Relaxed structures from a DFT study of atomic N adsorbed on hydroxylated anatase TiO2(001), with 4.7 terminal OH per nm²

They can include metastable forms and reference structures, such as a clean host or a free molecule. Learned potentials proposed many of the starting structures, and made any amorphous part.

A slab (H12NO78Ti36, net moment 1 μB), relaxed in r2SCAN+rVV10 with the first 63 atoms held:
127
Lattice="11.3252 0 0 0 11.3252 0 0 0 29" pbc="T T F"
H 8.209 0.358 5
H 1.219 0.565 5.51
H 5.074 3.08 5.616
O 7.602 0.597 5.709
H 11.316 2.146 5.725
O 0.296 0.587 5.818
O 3.492 0.589 5.821
H 3.692 1.567 5.768
H 7.426 2.144 5.76
O 11.254 3.138 5.788
O 4.137 3.077 5.883
O 7.269 3.125 5.881
O 0.017 5.879 6.621
O 3.733 5.895 6.627
O 7.56 5.909 6.598
O 11.28 9.149 6.622
O 3.805 9.166 6.598
O 7.571 9.197 6.658
Ti 11.31 4.165 7.205
Ti 3.755 10.856 7.22
Ti 7.536 10.867 7.233
Ti 3.772 4.221 7.28
Ti 7.527 4.213 7.252
Ti 11.322 10.812 7.269
Ti -0.001 7.499 7.414
Ti 3.772 7.538 7.405
Ti 7.549 7.511 7.417
O 9.453 11.131 7.65
O 5.666 11.151 7.643
O 1.909 3.917 7.657
O 9.411 4.004 7.693
O 5.644 4.198 7.778
O 5.663 7.532 7.775
O 9.434 7.519 7.785
O 1.884 7.566 7.78
O 1.871 10.9 7.752
O 3.765 3.738 9.233
O 7.541 3.722 9.218
O 11.323 3.737 9.187
O 7.551 11.246 9.197
O 11.315 11.25 9.237
O 3.781 11.277 9.204
O 3.774 7.502 9.328
O 7.546 7.479 9.333
O 11.324 7.494 9.337
Ti 1.874 3.714 9.639
Ti 9.431 3.734 9.633
Ti 5.655 11.305 9.639
Ti 9.438 11.298 9.65
Ti 5.659 3.75 9.663
Ti 1.887 7.501 9.727
Ti 5.658 7.518 9.728
Ti 9.437 7.51 9.728
Ti 1.89 11.271 9.658
O 1.877 1.839 10.058
O 5.665 1.846 10.059
O 9.434 1.844 10.06
O 1.883 5.615 10.093
O 5.657 5.631 10.125
O 9.435 5.617 10.103
O 1.894 9.389 10.119
O 5.66 9.404 10.093
O 9.427 9.398 10.096
O 5.634 11.286 11.609
O 9.433 11.293 11.641
O 1.879 3.721 11.668
O 5.663 3.717 11.696
O 9.413 3.717 11.67
O 1.858 7.521 11.656
O 5.658 7.52 11.698
O 9.465 7.503 11.693
O 1.907 11.299 11.662
Ti 1.895 9.42 12.035
Ti 5.662 9.409 12.034
Ti 9.452 9.401 12.027
Ti 5.642 1.829 12.087
Ti 1.882 1.877 12.106
Ti 9.42 1.859 12.09
Ti 1.873 5.631 12.098
Ti 5.665 5.588 12.126
Ti 9.441 5.584 12.126
O 0.01 9.442 12.413
O 3.774 9.388 12.449
O 7.56 9.404 12.426
O 7.541 1.798 12.501
O 11.312 1.817 12.544
O 3.764 5.604 12.517
O 3.753 1.843 12.556
O 11.324 5.533 12.553
O 7.541 5.625 12.558
O 1.891 6.199 13.946
O 5.667 1.447 13.991
O 9.466 9.341 13.991
O 1.879 9.384 14.011
O 5.674 9.487 13.984
O 1.86 1.778 14.128
O 9.403 1.755 14.084
O 5.626 5.804 14.092
O 9.446 5.771 14.063
Ti 7.56 9.379 14.338
Ti 0.019 9.499 14.338
Ti 3.79 9.423 14.372
Ti 3.783 1.43 14.537
Ti 7.54 1.376 14.47
Ti 11.32 1.516 14.518
Ti 0.001 5.974 14.542
Ti 7.54 6.029 14.547
Ti 3.742 6.122 14.457
O 7.527 7.747 15.11
O 7.638 11.04 15.112
O 11.274 11.154 15.059
O 3.841 7.798 15.158
O 3.713 11.068 15.156
N 0.006 7.808 15.314
O 0.653 4.735 15.672
O 3.348 4.918 15.764
O 4.086 2.476 15.94
O 7.227 2.459 15.931
H 2.367 4.802 15.877
H 3.878 3.457 15.961
H 0.247 3.889 16.02
H 7.511 4.026 16.038
O 7.575 5.016 15.98
O 10.541 7.121 16.046
O 11.121 2.428 16.124
H 6.301 2.436 16.235
H 10.354 2.278 16.686

A slab (H12NO78Ti36, net moment 1 μB), relaxed in r2SCAN+rVV10 with the first 63 atoms held:
127
Lattice="11.3252 0 0 0 11.3252 0 0 0 29" pbc="T T F"
H 8.209 0.358 5
H 1.219 0.565 5.51
H 5.074 3.08 5.616
O 7.602 0.597 5.709
H 11.316 2.146 5.725
O 0.296 0.587 5.818
O 3.492 0.589 5.821
H 3.692 1.567 5.768
H 7.426 2.144 5.76
O 11.254 3.138 5.788
O 4.137 3.077 5.883
O 7.269 3.125 5.881
O 0.017 5.879 6.621
O 3.733 5.895 6.627
O 7.56 5.909 6.598
O 11.28 9.149 6.622
O 3.805 9.166 6.598
O 7.571 9.197 6.658
Ti 11.31 4.165 7.205
Ti 3.755 10.856 7.22
Ti 7.536 10.867 7.233
Ti 3.772 4.221 7.28
Ti 7.527 4.213 7.252
Ti 11.322 10.812 7.269
Ti -0.001 7.499 7.414
Ti 3.772 7.538 7.405
Ti 7.549 7.511 7.417
O 9.453 11.131 7.65
O 5.666 11.151 7.643
O 1.909 3.917 7.657
O 9.411 4.004 7.693
O 5.644 4.198 7.778
O 5.663 7.532 7.775
O 9.434 7.519 7.785
O 1.884 7.566 7.78
O 1.871 10.9 7.752
O 3.765 3.738 9.233
O 7.541 3.722 9.218
O 11.323 3.737 9.187
O 7.551 11.246 9.197
O 11.315 11.25 9.237
O 3.781 11.277 9.204
O 3.774 7.502 9.328
O 7.546 7.479 9.333
O 11.324 7.494 9.337
Ti 1.874 3.714 9.639
Ti 9.431 3.734 9.633
Ti 5.655 11.305 9.639
Ti 9.438 11.298 9.65
Ti 5.659 3.75 9.663
Ti 1.887 7.501 9.727
Ti 5.658 7.518 9.728
Ti 9.437 7.51 9.728
Ti 1.89 11.271 9.658
O 1.877 1.839 10.058
O 5.665 1.846 10.059
O 9.434 1.844 10.06
O 1.883 5.615 10.093
O 5.657 5.631 10.125
O 9.435 5.617 10.103
O 1.894 9.389 10.119
O 5.66 9.404 10.093
O 9.427 9.398 10.096
O 5.641 11.289 11.604
O 9.453 11.295 11.638
O 1.847 3.725 11.671
O 5.707 3.729 11.694
O 9.413 3.727 11.666
O 1.854 7.509 11.659
O 5.68 7.514 11.7
O 9.432 7.5 11.691
O 1.875 11.292 11.659
Ti 1.873 9.412 12.048
Ti 5.652 9.409 12.035
Ti 9.433 9.422 12.041
Ti 5.656 1.824 12.088
Ti 1.877 1.858 12.117
Ti 9.443 1.857 12.109
Ti 1.859 5.613 12.084
Ti 5.661 5.584 12.121
Ti 9.433 5.601 12.062
O 3.763 9.394 12.433
O 7.545 9.428 12.421
O 11.315 9.364 12.441
O 7.559 1.818 12.515
O 3.767 1.867 12.527
O 3.771 5.612 12.483
O 11.313 1.829 12.558
O 11.274 5.583 12.599
O 7.594 5.667 12.653
O 1.908 6.093 13.947
O 5.669 1.421 13.972
O 1.876 9.394 13.998
O 9.425 9.411 13.981
O 5.656 9.493 13.971
O 1.885 1.673 14.078
O 9.42 1.656 14.091
O 5.591 5.747 14.088
Ti 7.538 9.436 14.35
N 9.425 5.74 14.376
Ti 11.315 9.34 14.371
Ti 3.766 9.428 14.362
Ti 3.787 1.417 14.512
Ti 7.546 1.405 14.484
Ti 3.75 6.108 14.477
Ti 0 1.411 14.552
Ti 0.113 5.969 14.63
Ti 7.404 6.091 14.657
O 9.962 4.622 14.796
O 3.835 7.788 15.135
O 11.311 11.061 15.106
O 11.289 7.744 15.169
O 7.483 7.818 15.159
O 3.728 11.059 15.164
O 7.585 11.068 15.157
O 3.403 4.98 15.846
O 4.067 2.512 15.879
O 7.179 2.555 15.865
H 3.843 3.491 15.936
O 0.024 2.434 16.075
H 6.239 2.544 16.124
H 2.414 4.979 16.08
O 0.826 5.064 16.095
O 7.43 5.14 16.136
H 7.475 4.151 16.159
H 0.457 4.177 16.279
H 11.203 2.011 16.928

A slab (H12NO78Ti36, net moment 1 μB), relaxed in r2SCAN+rVV10 with the first 63 atoms held:
127
Lattice="11.3252 0 0 0 11.3252 0 0 0 29" pbc="T T F"
H 8.209 0.358 5
H 1.219 0.565 5.51
H 5.074 3.08 5.616
O 7.602 0.597 5.709
H 11.316 2.146 5.725
O 0.296 0.587 5.818
O 3.492 0.589 5.821
H 3.692 1.567 5.768
H 7.426 2.144 5.76
O 11.254 3.138 5.788
O 4.137 3.077 5.883
O 7.269 3.125 5.881
O 0.017 5.879 6.621
O 3.733 5.895 6.627
O 7.56 5.909 6.598
O 11.28 9.149 6.622
O 3.805 9.166 6.598
O 7.571 9.197 6.658
Ti 11.31 4.165 7.205
Ti 3.755 10.856 7.22
Ti 7.536 10.867 7.233
Ti 3.772 4.221 7.28
Ti 7.527 4.213 7.252
Ti 11.322 10.812 7.269
Ti -0.001 7.499 7.414
Ti 3.772 7.538 7.405
Ti 7.549 7.511 7.417
O 9.453 11.131 7.65
O 5.666 11.151 7.643
O 1.909 3.917 7.657
O 9.411 4.004 7.693
O 5.644 4.198 7.778
O 5.663 7.532 7.775
O 9.434 7.519 7.785
O 1.884 7.566 7.78
O 1.871 10.9 7.752
O 3.765 3.738 9.233
O 7.541 3.722 9.218
O 11.323 3.737 9.187
O 7.551 11.246 9.197
O 11.315 11.25 9.237
O 3.781 11.277 9.204
O 3.774 7.502 9.328
O 7.546 7.479 9.333
O 11.324 7.494 9.337
Ti 1.874 3.714 9.639
Ti 9.431 3.734 9.633
Ti 5.655 11.305 9.639
Ti 9.438 11.298 9.65
Ti 5.659 3.75 9.663
Ti 1.887 7.501 9.727
Ti 5.658 7.518 9.728
Ti 9.437 7.51 9.728
Ti 1.89 11.271 9.658
O 1.877 1.839 10.058
O 5.665 1.846 10.059
O 9.434 1.844 10.06
O 1.883 5.615 10.093
O 5.657 5.631 10.125
O 9.435 5.617 10.103
O 1.894 9.389 10.119
O 5.66 9.404 10.093
O 9.427 9.398 10.096
O 5.688 11.288 11.601
O 9.405 11.297 11.631
O 1.87 3.719 11.671
O 5.675 3.719 11.69
O 9.428 3.721 11.678
O 1.892 7.513 11.667
O 5.659 7.514 11.71
O 9.435 7.506 11.7
O 1.883 11.296 11.659
Ti 1.892 9.41 12.037
Ti 5.668 9.408 12.039
Ti 9.428 9.414 12.038
Ti 5.651 1.826 12.077
Ti 1.883 1.862 12.105
Ti 9.428 1.861 12.097
Ti 1.887 5.616 12.088
Ti 5.668 5.582 12.132
Ti 9.445 5.595 12.133
O -0.001 9.377 12.415
O 3.775 9.407 12.424
O 3.763 1.832 12.527
O 7.549 1.832 12.524
O 0.008 5.608 12.522
O 3.776 5.623 12.514
O 7.549 9.335 12.489
O 11.307 1.796 12.553
O 7.544 5.643 12.61
O 5.665 1.425 13.975
O 1.899 6.047 13.983
O 1.885 9.421 13.989
O 5.649 9.614 13.956
O 9.455 9.578 13.957
O 9.403 1.697 14.107
O 1.881 1.76 14.094
O 5.613 5.663 14.112
O 9.482 5.752 14.068
Ti 11.321 9.429 14.325
Ti 3.784 9.453 14.343
Ti 7.55 9.435 14.409
Ti 3.781 1.433 14.517
Ti 7.53 1.398 14.476
Ti 0.005 1.452 14.526
Ti 0.016 6.086 14.499
Ti 3.777 6.088 14.472
Ti 7.556 5.985 14.586
O 3.873 7.784 15.068
O 11.249 7.802 15.094
O 0.025 11.12 15.112
O 3.694 11.085 15.163
O 7.577 11.062 15.171
N 6.918 7.759 15.321
O 8.265 7.756 15.337
O 4.11 2.517 15.894
O 7.13 2.469 15.924
O 3.392 4.983 15.902
O 0.291 5.05 15.916
O 11.273 2.508 16.048
H 3.864 3.486 15.969
H 7.487 3.932 16.046
H 0.114 4.076 16.039
O 7.616 4.929 15.959
H 6.173 2.477 16.13
H 2.448 4.982 16.145
H 10.837 2.182 16.842

A slab (H12NO78Ti36, net moment 1 μB), relaxed in r2SCAN+rVV10 with the first 63 atoms held:
127
Lattice="11.3252 0 0 0 11.3252 0 0 0 29" pbc="T T F"
H 8.209 0.358 5
H 1.219 0.565 5.51
H 5.074 3.08 5.616
O 7.602 0.597 5.709
H 11.316 2.146 5.725
O 0.296 0.587 5.818
O 3.492 0.589 5.821
H 3.692 1.567 5.768
H 7.426 2.144 5.76
O 11.254 3.138 5.788
O 4.137 3.077 5.883
O 7.269 3.125 5.881
O 0.017 5.879 6.621
O 3.733 5.895 6.627
O 7.56 5.909 6.598
O 11.28 9.149 6.622
O 3.805 9.166 6.598
O 7.571 9.197 6.658
Ti 11.31 4.165 7.205
Ti 3.755 10.856 7.22
Ti 7.536 10.867 7.233
Ti 3.772 4.221 7.28
Ti 7.527 4.213 7.252
Ti 11.322 10.812 7.269
Ti -0.001 7.499 7.414
Ti 3.772 7.538 7.405
Ti 7.549 7.511 7.417
O 9.453 11.131 7.65
O 5.666 11.151 7.643
O 1.909 3.917 7.657
O 9.411 4.004 7.693
O 5.644 4.198 7.778
O 5.663 7.532 7.775
O 9.434 7.519 7.785
O 1.884 7.566 7.78
O 1.871 10.9 7.752
O 3.765 3.738 9.233
O 7.541 3.722 9.218
O 11.323 3.737 9.187
O 7.551 11.246 9.197
O 11.315 11.25 9.237
O 3.781 11.277 9.204
O 3.774 7.502 9.328
O 7.546 7.479 9.333
O 11.324 7.494 9.337
Ti 1.874 3.714 9.639
Ti 9.431 3.734 9.633
Ti 5.655 11.305 9.639
Ti 9.438 11.298 9.65
Ti 5.659 3.75 9.663
Ti 1.887 7.501 9.727
Ti 5.658 7.518 9.728
Ti 9.437 7.51 9.728
Ti 1.89 11.271 9.658
O 1.877 1.839 10.058
O 5.665 1.846 10.059
O 9.434 1.844 10.06
O 1.883 5.615 10.093
O 5.657 5.631 10.125
O 9.435 5.617 10.103
O 1.894 9.389 10.119
O 5.66 9.404 10.093
O 9.427 9.398 10.096
O 5.657 11.287 11.607
O 9.454 11.297 11.642
O 1.864 3.72 11.672
O 5.659 3.729 11.695
O 9.446 3.73 11.682
O 1.907 7.5 11.692
O 5.659 7.521 11.694
O 9.419 7.515 11.674
O 1.861 11.289 11.653
Ti 1.888 9.405 12.036
Ti 5.664 9.416 12.027
Ti 9.432 9.42 12.026
Ti 1.864 1.841 12.127
Ti 5.65 1.834 12.081
Ti 9.443 1.867 12.118
Ti 1.889 5.582 12.1
Ti 5.668 5.596 12.123
Ti 9.433 5.607 12.105
O 3.775 9.441 12.429
O 7.548 9.418 12.426
O 11.324 9.372 12.421
O 3.764 1.834 12.514
O 7.548 1.81 12.503
O 0.008 5.635 12.523
O 11.306 1.822 12.614
O 3.772 5.626 12.552
O 7.546 5.612 12.559
O 5.66 1.469 13.981
O 9.452 5.96 14.028
O 1.887 9.421 13.987
O 5.661 9.443 13.982
O 9.439 9.409 13.978
O 1.904 1.667 14.055
O 9.384 1.748 14.089
O 1.889 5.798 14.091
O 5.654 5.846 14.093
Ti 3.777 9.439 14.341
Ti 7.55 9.409 14.349
Ti 11.323 9.409 14.329
Ti 3.775 1.415 14.498
Ti 7.541 1.402 14.473
Ti 0.003 6.086 14.484
Ti 3.769 6.085 14.508
Ti 7.561 6.083 14.531
Ti 11.315 1.478 14.628
O 0.026 7.779 15.12
O 3.783 7.756 15.096
O 7.53 7.784 15.148
O 7.585 11.059 15.127
O 11.315 11.096 15.071
O 3.747 11.05 15.153
O 3.985 2.496 15.895
O 7.174 2.528 15.894
O 11.169 4.933 15.864
O 7.691 5.034 15.948
H 3.874 3.484 15.989
H 7.544 4.043 15.988
O 3.774 5.053 16.054
H 6.236 2.5 16.152
H 10.287 4.689 16.179
N 0.578 2.331 16.315
O 10.601 2.263 16.332
H 4.317 5.378 16.782
H 0.962 3.109 16.855
